Relaxed structures: Fm-3m Al(111) on P3221 SiO2(01-11)

5 cells of Al(111) on 1 of SiO2(01-11), with [1-21] along [2-1-10]; the film is strained by +0.1% and −2.7% in the plane and +1.3% along its normal. The learned potential PET-MAD placed the film on the substrate, for up to three pairs of terminations. DFT then relaxed up to 6 Å on each side of the interface, with the rest of the substrate held and the rest of the film rigid, and the same atoms of each slab alone.

The slab of P3221 SiO2(01-11) alone (36 O and 18 Si atoms), relaxed in r2SCAN+rVV10:
54
Lattice="4.874 0 0 2.437 6.8404 0 0 0 32" pbc="T T F"
O 3.545 5.478 6.652
O 1.808 3.472 7.451
Si 2.731 4.816 7.766
O 4.761 1.616 7.916
Si 1.31 2.265 8.336
O 2.303 0.99 8.465
Si 3.807 0.562 8.621
O 6.52 5.864 8.555
O 3.58 4.306 9.124
O 1.1 2.708 9.897
O 4.152 0.84 10.567
Si 3.594 4.703 10.655
O 4.586 5.973 10.939
Si 5.047 2.236 11.089
O 2.179 5.136 11.29
O 4.017 3.386 11.518
Si 6.034 6.329 11.509
O 1.107 1.922 12.345
O 5.981 6.646 13.085
Si 1.132 2.183 13.94
O 4.112 5.115 14.088
O 2.092 3.445 14.261
Si 5.047 6.402 14.376
O 4.529 2.519 14.491
O 1.675 0.849 14.663
Si 3.569 3.78 14.811
O 5.981 6.158 15.666
O 3.544 4.042 16.407
Si 6.006 6.419 17.262
O 1.675 2.51 17.41
O 4.529 0.84 17.582
Si 2.61 3.797 17.697
O 4.529 6.755 17.812
O 6.549 5.085 17.985
Si 1.132 1.176 18.133
O 3.544 3.553 18.988
O 1.107 1.437 19.728
Si 3.571 3.899 20.571
O 4.529 5.193 20.834
O 2.046 4.212 21.02
Si 5.134 1.3 21.088
O 6.642 6.818 21.091
O 4.164 2.571 21.277
Si 5.978 5.419 21.531
O 1.329 1.265 22.324
O 3.453 4.214 23.226
O 5.755 5.444 23.163
Si 1.157 1.33 23.934
Si 4.428 5.249 24.078
O 4.501 1.751 24.227
Si 3.575 3.058 24.405
O 3.866 6.687 24.529
O 2.111 2.43 24.658
O 4.396 4.169 25.348

The strained slab of Fm-3m Al(111) alone (30 Al atoms), relaxed in r2SCAN+rVV10:
30
Lattice="4.874 0 0 2.437 6.8404 0 0 0 25.6" pbc="T T F"
Al 3.677 0.7 6.974
Al 1.24 2.068 6.974
Al 3.677 3.436 6.974
Al 6.114 4.804 6.974
Al 3.677 6.172 6.974
Al 2.066 0.728 9.282
Al 4.503 2.096 9.281
Al 2.066 3.464 9.281
Al 4.503 4.832 9.281
Al 6.94 6.2 9.281
Al 0.439 0.733 11.637
Al 2.876 2.101 11.637
Al 5.313 3.469 11.637
Al 2.876 4.837 11.637
Al 5.313 6.205 11.637
Al 3.688 0.733 13.963
Al 1.251 2.101 13.963
Al 3.688 3.469 13.963
Al 6.125 4.837 13.963
Al 3.688 6.205 13.963
Al 2.079 0.738 16.282
Al 4.516 2.106 16.282
Al 2.079 3.474 16.282
Al 4.516 4.843 16.282
Al 6.953 6.211 16.282
Al 0.468 0.745 18.62
Al 2.905 2.113 18.62
Al 5.342 3.481 18.62
Al 2.905 4.849 18.62
Al 5.342 6.217 18.62
